Relaxed structures from a DFT study of interstitial H in amorphous InGaZnO4 of low density (5.53 g/cm³)

They can include metastable forms and reference structures, such as a clean host or a free molecule. Learned potentials proposed many of the starting structures, and made any amorphous part.

A periodic cell (24 Ga, 1 H, 24 In, 96 O and 24 Zn atoms, charge -1), relaxed in HSE06:
169
Lattice="13.19 0 0 0 13.19 0 0 0 13.19" pbc="T T T"
O 1.625 3.676 0.046
In 8.013 4.773 0.064
Zn 8.373 7.697 0.125
O 5.621 0.944 0.218
In 11.393 4.704 0.332
Zn 12.872 7.738 0.379
O 11.339 11.702 0.376
Ga 3.113 7.204 0.499
O 0.317 0.757 0.597
Ga 5.747 9.388 0.584
O 9.932 1.248 0.702
O 4.398 3.778 0.703
O 9.6 9.032 0.659
Zn 9.42 12.56 0.676
O 7.449 3.033 1.123
O 4.584 8.045 1.178
Zn 11.729 1.166 1.508
O 7.603 6.42 1.489
O 9.776 4.723 1.638
O 0.7 11.186 1.626
Zn 1.379 4.455 1.809
O 2.325 6.256 1.83
O 3.328 12.61 1.765
In 6.502 1.267 2.032
O 12.697 4.741 2.038
Ga 12.104 11.312 2.009
Zn 1.462 13.029 2.026
O 6.707 9.189 2.236
O 8.829 11.649 2.226
In 9.189 2.733 2.335
O 13.118 7.858 2.253
Ga 4.225 3.783 2.53
In 9.051 9.655 2.599
In 5.931 7.101 2.656
O 6.07 12.595 2.907
O 11.21 2.446 2.98
O 11.705 12.852 2.972
O 2.524 3.628 3.112
Ga 1.37 7.129 3.131
O 11.191 10.206 3.15
O 8.204 1.187 3.197
O 5.194 5.218 3.161
In 9.059 6.019 3.168
O 5.491 2.626 3.322
Ga 4.303 12.374 3.293
O 9.801 7.895 3.4
Ga 11.906 4.072 3.537
Zn 11.712 8.35 3.51
O 0.997 0.851 3.611
Ga 6.09 9.961 3.852
O 8.391 4.043 3.975
In 8.018 12.491 3.98
Zn 12.352 1.135 4.138
O 4.44 10.718 4.073
Ga 6.554 4.394 4.187
O 2.255 8.31 4.24
O 7.182 6.346 4.306
O 3.804 0.529 4.433
O 10.808 5.252 4.447
O 0.902 5.909 4.525
O 7.727 10.397 4.515
Zn 11.096 11.669 4.535
O 5.431 8.345 4.566
Zn 1.603 4.073 4.757
Ga 2.128 0.982 5
O 12.912 3.36 4.957
Zn 3.638 9.254 5.177
In 5.388 1.661 5.265
O 12.506 8.054 5.318
O 6.904 0.221 5.578
Zn 12.154 6.135 5.616
O 9.491 12.075 5.578
Zn 9.38 4.425 5.733
Ga 6.544 7.387 5.741
Zn 1.279 7.54 5.671
O 6.045 3.589 5.759
O 11.673 1.05 5.94
O 2.283 2.616 5.931
O 12.244 11.036 5.912
H 6.45 12.692 6.058
O 1.706 12.934 6.322
O 7.918 8.336 6.531
Ga 12.189 2.713 6.561
In 8.386 10.469 6.746
O 8.159 5.457 6.809
O 5.443 6.581 6.932
In 11.922 9.225 6.877
O 4.7 0.903 7.047
In 9.951 0.35 7.059
O 10.728 3.733 7.081
O 10.72 6.702 7.081
O 3.434 9.58 7.122
Zn 6.302 4.856 7.215
O 6.49 11.221 7.264
In 0.035 12.126 7.31
O 13.039 5.331 7.367
Ga 8.92 7.031 7.404
O 1.395 7.569 7.521
Ga 1.917 2.859 7.718
O 10.095 9.52 7.745
In 3.139 13.024 7.812
O 0.146 2.364 8.008
Ga 11.327 5.231 8.031
O 0.297 10.051 8.148
Ga 2.03 9.15 8.202
Zn 5.093 10.245 8.238
O 2.365 4.518 8.252
Zn 6.977 12.707 8.347
Ga 1.277 5.974 8.423
O 8.867 12.082 8.399
O 11.628 13.003 8.434
Zn 5.174 2.074 8.466
In 8.576 2.169 8.707
Zn 5.011 7.316 8.683
O 3.014 1.808 8.837
O 5.445 3.944 8.789
O 1.29 12.707 9.029
O 6.736 1.197 9.089
O 3.922 11.611 9.058
O 8.968 7.334 9.209
O 5.859 8.909 9.351
O 8.307 4.079 9.467
Zn 3.826 4.828 9.532
O 3.28 6.717 9.465
Ga 10.03 8.924 9.529
In 13.004 0.939 9.6
O 11.234 5.232 9.845
O 11.732 8.135 9.885
O 6.128 6.242 9.96
Ga 6.656 4.527 10.127
O 1.913 9.116 10.08
In 10.061 12.473 10.124
O 0.797 6.372 10.221
In 13.009 9.808 10.322
O 11.079 10.638 10.347
O 9.325 1.232 10.403
In 7.291 7.853 10.525
Zn 9.416 5.259 10.587
In 2.6 11.702 10.617
Ga 2.866 1.844 10.686
Ga 12.209 6.544 10.687
Ga 2.292 7.355 10.91
O 8.854 9.342 10.899
O 1.044 1.94 10.999
O 3.644 3.471 11.034
O 11.718 0.491 11.19
O 3.413 0.305 11.458
O 0.674 11.431 11.463
O 6.576 4.053 11.861
O 8.44 6.39 11.874
In 10.295 2.03 11.98
Zn 7.55 10.606 12.061
O 9.051 11.808 12.065
O 9.772 4.04 12.193
O 3.242 6.113 12.206
In 10.499 10.106 12.355
O 12.085 6.348 12.504
O 6.849 8.707 12.485
O 12.566 9.31 12.478
O 3.191 10.882 12.464
Zn 12.694 12.627 12.472
Ga 3.231 4.313 12.601
Ga 0.559 2.292 12.734
O 1.849 8.172 12.725
Zn 5.805 2.721 12.872
O 12.043 2.846 12.917
In 1.347 10.214 13.123
O 5.93 11.083 13.134
In 4.385 12.509 13.139

A periodic cell (24 Ga, 24 In, 96 O and 24 Zn atoms), relaxed in r2SCAN:
168
Lattice="13.19 0 0 0 13.19 0 0 0 13.19" pbc="T T T"
O 5.92 11.138 0.025
O 1.631 3.671 0.097
In 7.968 4.8 0.087
O 5.593 0.961 0.186
Zn 8.278 7.754 0.188
In 11.393 4.75 0.381
Zn 12.826 7.789 0.4
O 11.285 11.735 0.364
Ga 3.027 7.17 0.526
O 0.284 0.782 0.634
O 9.991 1.3 0.619
Ga 5.639 9.413 0.573
O 4.38 3.79 0.734
O 9.569 9.035 0.671
Zn 9.37 12.639 0.728
O 7.403 3.064 1.125
O 4.489 8.047 1.17
Zn 11.708 1.116 1.541
O 7.54 6.426 1.516
O 0.693 11.2 1.615
O 9.768 4.739 1.695
O 3.284 12.671 1.803
Zn 1.342 4.397 1.862
O 2.294 6.195 1.875
Ga 12.087 11.262 1.946
In 6.487 1.238 1.996
O 12.668 4.715 2.117
Zn 1.413 13.043 2.074
O 6.612 9.151 2.206
O 8.817 11.609 2.216
In 9.177 2.735 2.291
O 13.064 7.792 2.277
Ga 4.16 3.73 2.562
In 5.823 7.065 2.643
In 8.973 9.618 2.613
O 8.312 1.019 2.89
O 11.195 2.393 3.005
O 6.022 12.618 3.005
O 11.718 12.791 2.977
O 11.222 10.104 3.07
O 2.461 3.543 3.17
O 5.078 5.198 3.197
In 8.968 5.996 3.199
Ga 1.312 7.063 3.161
O 5.508 2.614 3.313
Ga 4.245 12.379 3.337
O 9.74 7.865 3.462
Zn 11.649 8.247 3.51
Ga 11.858 4.018 3.6
O 0.955 0.795 3.71
Ga 5.97 9.93 3.801
O 8.31 3.964 3.969
O 4.322 10.681 4.05
In 7.999 12.473 3.991
Zn 12.297 1.088 4.194
Ga 6.452 4.312 4.17
O 7.101 6.268 4.326
O 2.173 8.274 4.266
O 7.635 10.286 4.424
Zn 11.141 11.497 4.41
O 3.847 0.553 4.501
O 10.737 5.169 4.543
O 5.33 8.303 4.547
O 0.809 5.868 4.584
Zn 1.532 4.04 4.812
Ga 2.161 0.996 5.034
O 12.822 3.313 5.068
In 5.598 1.512 5.247
Zn 3.57 9.211 5.208
O 12.418 8.057 5.365
O 9.499 11.716 5.425
O 7.321 0.45 5.562
Zn 9.265 4.393 5.679
Zn 12.087 6.112 5.672
Ga 6.42 7.327 5.713
Zn 1.214 7.528 5.705
O 5.92 3.552 5.768
O 11.445 1.099 5.94
O 2.254 2.614 5.973
O 12.066 11.222 6.11
O 1.872 12.886 6.352
O 7.871 8.157 6.496
In 8.283 10.236 6.544
Ga 12.104 2.66 6.671
O 8.109 5.275 6.9
In 11.875 9.233 6.94
In 10.485 12.743 6.946
O 5.365 6.549 6.958
O 4.977 0.752 7.134
O 10.615 6.592 7.112
O 3.42 9.474 7.145
Zn 6.195 4.82 7.188
O 6.606 11.165 7.226
O 10.519 3.531 7.358
O 12.908 5.187 7.4
In 0.337 11.99 7.398
Zn 7.155 13.036 7.445
Ga 8.812 6.89 7.476
O 1.242 7.498 7.557
O 10.019 9.594 7.74
Ga 1.894 2.82 7.76
In 3.313 13.027 7.869
O 0.124 2.279 8.042
Ga 11.217 5.175 8.118
O 0.327 9.982 8.146
Zn 5.231 10.309 8.244
O 7.218 1.627 8.271
Zn 5.392 2.203 8.262
O 2.292 4.49 8.315
Ga 2.061 9.004 8.255
O 8.995 12.453 8.311
Ga 1.151 5.896 8.451
O 11.891 12.829 8.498
In 8.863 2.675 8.646
Zn 4.945 7.348 8.686
O 3.083 1.811 8.804
O 5.419 3.992 8.838
O 4.008 11.538 9.08
O 1.461 12.684 9.095
O 8.909 7.381 9.238
O 5.842 8.909 9.332
O 3.207 6.747 9.445
O 8.322 4.408 9.543
Ga 9.958 8.995 9.532
Zn 3.782 4.859 9.561
In 13.091 0.867 9.678
O 11.681 8.169 9.838
O 11.201 5.242 9.925
O 9.681 1.53 10.111
O 5.973 6.31 10.066
O 1.887 9.107 10.127
In 10.031 12.59 10.143
Ga 6.613 4.638 10.167
O 0.735 6.356 10.248
In 12.963 9.841 10.346
O 11.016 10.679 10.328
In 7.219 7.903 10.565
In 2.665 11.606 10.625
Ga 2.945 1.815 10.665
Zn 9.435 5.455 10.726
Ga 12.162 6.605 10.716
Ga 2.241 7.327 10.935
O 8.792 9.414 10.918
O 1.12 1.906 11.028
O 3.653 3.473 11.046
O 11.723 0.46 11.23
O 3.47 0.257 11.424
O 0.69 11.445 11.475
In 10.385 2.137 11.928
O 6.577 4.036 11.855
O 8.344 6.473 11.934
O 8.989 11.944 12.041
Zn 7.502 10.692 12.095
O 9.748 4.117 12.247
O 3.192 6.105 12.209
In 10.419 10.154 12.352
O 12.001 6.424 12.53
O 6.787 8.775 12.496
O 12.504 9.351 12.485
O 3.224 10.815 12.511
Zn 12.703 12.615 12.512
Ga 3.218 4.301 12.616
Ga 0.581 2.296 12.743
O 12.109 2.978 12.788
O 1.743 8.129 12.761
Zn 5.773 2.754 12.898
In 1.343 10.198 13.129
In 4.343 12.526 13.168
